Relaxed structures from a DFT study of Hf(HI)(NH) adsorbed on Hf/N-terminated HfN(100)

They can include metastable forms and reference structures, such as a clean host or a free molecule. Learned potentials proposed many of the starting structures, and made any amorphous part.

A slab (H2Hf41IN41), relaxed in rev-vdW-DF2 with the first 40 atoms held:
85
Lattice="10.1277 0 0 0 10.1277 0 0 0 25" pbc="T T F"
N 0.01 0 6
Hf 5.074 0 6
N 3.048 1.013 6
Hf 8.112 1.013 6
Hf 1.023 2.026 6
N 6.087 2.026 6
Hf 4.061 3.038 6
N 9.125 3.038 6
N 2.035 4.051 6
Hf 7.099 4.051 6
Hf 0.01 5.064 6
N 5.074 5.064 6
Hf 3.048 6.077 6
N 8.112 6.077 6
N 1.023 7.089 6
Hf 6.087 7.089 6
N 4.061 8.102 6
Hf 9.125 8.102 6
Hf 2.035 9.115 6
N 7.099 9.115 6
Hf 0.01 0 8.265
N 5.074 0 8.265
Hf 3.048 1.013 8.265
N 8.112 1.013 8.265
N 1.023 2.026 8.265
Hf 6.087 2.026 8.265
N 4.061 3.038 8.265
Hf 9.125 3.038 8.265
Hf 2.035 4.051 8.265
N 7.099 4.051 8.265
N 0.01 5.064 8.265
Hf 5.074 5.064 8.265
N 3.048 6.077 8.265
Hf 8.112 6.077 8.265
Hf 1.023 7.089 8.265
N 6.087 7.089 8.265
Hf 4.061 8.102 8.265
N 9.125 8.102 8.265
N 2.035 9.115 8.265
Hf 7.099 9.115 8.265
Hf 5.104 0.007 10.514
Hf 0.999 2.018 10.518
Hf 4.082 3.029 10.526
Hf 7.119 4.048 10.53
Hf 10.099 5.06 10.529
Hf 3.048 6.076 10.508
Hf 6.123 7.095 10.518
Hf 9.1 8.104 10.519
Hf 2.018 9.126 10.521
N 3.052 1.015 10.562
Hf 8.108 1.009 10.633
N 6.094 2.027 10.573
N 9.122 3.031 10.564
N 2.033 4.051 10.565
N 5.079 5.07 10.567
N 8.111 6.077 10.555
N 1.014 7.086 10.566
N 4.067 8.102 10.565
N 7.098 9.111 10.575
N 10.126 10.124 10.568
Hf 3.049 1.017 12.704
Hf 2.048 4.05 12.707
Hf 5.065 5.081 12.711
Hf 1.028 7.071 12.707
Hf 4.037 8.102 12.698
N 9.149 8.08 12.741
N 1.049 2.031 12.784
Hf 6.029 2.072 12.815
Hf 9.172 3.095 12.809
N 7.085 4.074 12.791
N 0.028 5.096 12.804
N 3.048 6.077 12.839
N 6.064 7.083 12.804
Hf 0.082 10.101 12.798
N 5.043 10.118 12.765
N 8.109 1.005 12.85
N 4.051 3.045 12.866
Hf 8.113 6.074 12.924
N 2.046 9.11 12.86
Hf 7.056 9.06 12.934
H 8.063 6.189 14.817
Hf 8.1 0.963 14.931
N 7.28 9.309 15.031
H 7.249 8.452 15.593
I 9.516 3.244 15.872

A slab (H2Hf41IN41), relaxed in rev-vdW-DF2 with the first 40 atoms held:
85
Lattice="10.1277 0 0 0 10.1277 0 0 0 25" pbc="T T F"
N 0.01 0 6
Hf 5.074 0 6
N 3.048 1.013 6
Hf 8.112 1.013 6
Hf 1.023 2.026 6
N 6.087 2.026 6
Hf 4.061 3.038 6
N 9.125 3.038 6
N 2.035 4.051 6
Hf 7.099 4.051 6
Hf 0.01 5.064 6
N 5.074 5.064 6
Hf 3.048 6.077 6
N 8.112 6.077 6
N 1.023 7.089 6
Hf 6.087 7.089 6
N 4.061 8.102 6
Hf 9.125 8.102 6
Hf 2.035 9.115 6
N 7.099 9.115 6
Hf 0.01 0 8.265
N 5.074 0 8.265
Hf 3.048 1.013 8.265
N 8.112 1.013 8.265
N 1.023 2.026 8.265
Hf 6.087 2.026 8.265
N 4.061 3.038 8.265
Hf 9.125 3.038 8.265
Hf 2.035 4.051 8.265
N 7.099 4.051 8.265
N 0.01 5.064 8.265
Hf 5.074 5.064 8.265
N 3.048 6.077 8.265
Hf 8.112 6.077 8.265
Hf 1.023 7.089 8.265
N 6.087 7.089 8.265
Hf 4.061 8.102 8.265
N 9.125 8.102 8.265
N 2.035 9.115 8.265
Hf 7.099 9.115 8.265
Hf 5.107 0.013 10.518
Hf 0.996 2.025 10.526
Hf 4.084 3.026 10.522
Hf 7.109 4.02 10.519
Hf 0.004 5.046 10.522
Hf 3.05 6.079 10.514
N 1.02 7.087 10.549
Hf 6.095 7.1 10.524
Hf 9.118 8.119 10.512
Hf 2.03 9.122 10.52
N 0 0.004 10.575
N 3.051 1.014 10.563
Hf 8.101 1.027 10.641
N 6.079 2.029 10.569
N 9.119 3.037 10.559
N 2.045 4.049 10.559
N 5.08 5.063 10.558
N 8.115 6.071 10.559
N 4.064 8.111 10.563
N 7.105 9.121 10.591
Hf 3.038 1.01 12.703
Hf 2.051 4.057 12.706
Hf 5.075 5.086 12.7
Hf 8.122 6.081 12.702
Hf 1.029 7.075 12.699
Hf 4.051 8.099 12.707
N 1.057 2.026 12.791
N 4.047 3.048 12.826
Hf 9.181 3.107 12.808
N 7.09 4.085 12.764
N 3.053 6.076 12.847
N 9.144 8.066 12.785
Hf 7.11 9.044 12.81
N 2.049 9.107 12.848
Hf 0.053 10.075 12.774
N 5.056 10.11 12.771
N 8.106 1.04 12.872
Hf 6.036 2.048 12.934
N 0.023 5.083 12.851
N 6.089 7.08 12.858
Hf 8.177 1.173 14.97
N 6.33 1.869 15.016
H 5.774 2.199 15.81
I 0.023 2.778 16.258
H 0.755 2.385 17.933

A slab (H2Hf41IN41), relaxed in rev-vdW-DF2 with the first 40 atoms held:
85
Lattice="10.1277 0 0 0 10.1277 0 0 0 25" pbc="T T F"
N 0.01 0 6
Hf 5.074 0 6
N 3.048 1.013 6
Hf 8.112 1.013 6
Hf 1.023 2.026 6
N 6.087 2.026 6
Hf 4.061 3.038 6
N 9.125 3.038 6
N 2.035 4.051 6
Hf 7.099 4.051 6
Hf 0.01 5.064 6
N 5.074 5.064 6
Hf 3.048 6.077 6
N 8.112 6.077 6
N 1.023 7.089 6
Hf 6.087 7.089 6
N 4.061 8.102 6
Hf 9.125 8.102 6
Hf 2.035 9.115 6
N 7.099 9.115 6
Hf 0.01 0 8.265
N 5.074 0 8.265
Hf 3.048 1.013 8.265
N 8.112 1.013 8.265
N 1.023 2.026 8.265
Hf 6.087 2.026 8.265
N 4.061 3.038 8.265
Hf 9.125 3.038 8.265
Hf 2.035 4.051 8.265
N 7.099 4.051 8.265
N 0.01 5.064 8.265
Hf 5.074 5.064 8.265
N 3.048 6.077 8.265
Hf 8.112 6.077 8.265
Hf 1.023 7.089 8.265
N 6.087 7.089 8.265
Hf 4.061 8.102 8.265
N 9.125 8.102 8.265
N 2.035 9.115 8.265
Hf 7.099 9.115 8.265
N 3.051 1.01 10.549
Hf 8.113 0.986 10.526
Hf 1.016 2.02 10.52
Hf 4.059 3.04 10.514
Hf 7.112 4.074 10.522
Hf 10.124 5.097 10.518
Hf 3.037 6.084 10.524
Hf 6.118 7.099 10.519
Hf 2.019 9.108 10.512
Hf 5.091 10.122 10.522
N 6.089 2.035 10.559
N 9.124 3.042 10.563
N 2.027 4.054 10.563
N 5.075 5.07 10.558
N 8.109 6.069 10.569
N 1.017 7.095 10.59
N 4.066 8.105 10.559
Hf 9.11 8.091 10.641
N 7.1 9.109 10.559
N 0.006 10.117 10.575
Hf 3.062 1.019 12.699
Hf 6.081 2.041 12.706
Hf 9.128 3.028 12.703
Hf 2.039 4.041 12.707
Hf 5.052 5.065 12.7
Hf 4.057 8.112 12.702
Hf 0.062 0.043 12.774
N 8.111 1.047 12.791
N 1.031 2.039 12.848
N 4.062 3.043 12.847
N 7.09 4.037 12.826
N 0.028 5.046 12.771
Hf 1.094 7.1 12.81
N 6.052 7.08 12.764
N 2.072 9.134 12.785
Hf 7.031 9.171 12.807
N 5.054 0.013 12.851
Hf 8.09 6.026 12.935
N 3.058 6.079 12.858
N 9.098 8.096 12.872
N 8.27 6.321 15.017
Hf 8.964 8.168 14.97
H 7.942 5.763 15.81
I 7.359 0.022 16.248
H 7.748 0.765 17.92

A slab (H2Hf41IN41), relaxed in rev-vdW-DF2 with the first 40 atoms held:
85
Lattice="10.1277 0 0 0 10.1277 0 0 0 25" pbc="T T F"
N 0.01 0 6
Hf 5.074 0 6
N 3.048 1.013 6
Hf 8.112 1.013 6
Hf 1.023 2.026 6
N 6.087 2.026 6
Hf 4.061 3.038 6
N 9.125 3.038 6
N 2.035 4.051 6
Hf 7.099 4.051 6
Hf 0.01 5.064 6
N 5.074 5.064 6
Hf 3.048 6.077 6
N 8.112 6.077 6
N 1.023 7.089 6
Hf 6.087 7.089 6
N 4.061 8.102 6
Hf 9.125 8.102 6
Hf 2.035 9.115 6
N 7.099 9.115 6
Hf 0.01 0 8.265
N 5.074 0 8.265
Hf 3.048 1.013 8.265
N 8.112 1.013 8.265
N 1.023 2.026 8.265
Hf 6.087 2.026 8.265
N 4.061 3.038 8.265
Hf 9.125 3.038 8.265
Hf 2.035 4.051 8.265
N 7.099 4.051 8.265
N 0.01 5.064 8.265
Hf 5.074 5.064 8.265
N 3.048 6.077 8.265
Hf 8.112 6.077 8.265
Hf 1.023 7.089 8.265
N 6.087 7.089 8.265
Hf 4.061 8.102 8.265
N 9.125 8.102 8.265
N 2.035 9.115 8.265
Hf 7.099 9.115 8.265
Hf 5.108 0.006 10.518
Hf 0.999 2.018 10.521
Hf 4.078 3.031 10.525
Hf 7.107 4.027 10.52
Hf 0.003 5.053 10.522
Hf 3.048 6.08 10.512
Hf 6.098 7.113 10.517
Hf 9.111 8.134 10.517
Hf 2.023 9.127 10.525
N 0.005 0.003 10.57
N 3.055 1.015 10.562
Hf 8.106 1.004 10.635
N 6.091 2.022 10.569
N 9.118 3.026 10.571
N 2.04 4.048 10.556
N 5.079 5.072 10.558
N 8.112 6.081 10.56
N 1.015 7.092 10.556
N 4.061 8.109 10.559
N 7.099 9.11 10.576
Hf 3.05 1.021 12.704
Hf 2.047 4.057 12.707
Hf 5.068 5.082 12.7
Hf 8.12 6.07 12.701
Hf 1.029 7.074 12.699
Hf 4.041 8.103 12.701
N 8.114 1.014 12.849
N 1.054 2.036 12.795
Hf 6.032 2.079 12.81
Hf 9.164 3.106 12.795
N 7.082 4.085 12.794
N 0.022 5.09 12.84
N 3.051 6.081 12.845
N 6.079 7.079 12.826
N 9.143 8.079 12.765
Hf 0.084 10.112 12.81
N 5.047 10.125 12.765
N 4.05 3.049 12.861
N 2.051 9.113 12.86
Hf 7.072 9.061 12.968
Hf 8.118 1.033 14.948
N 7.229 9.37 15.025
H 6.949 8.785 15.816
I 9.274 3.356 16.139
H 9.224 3.304 18.074
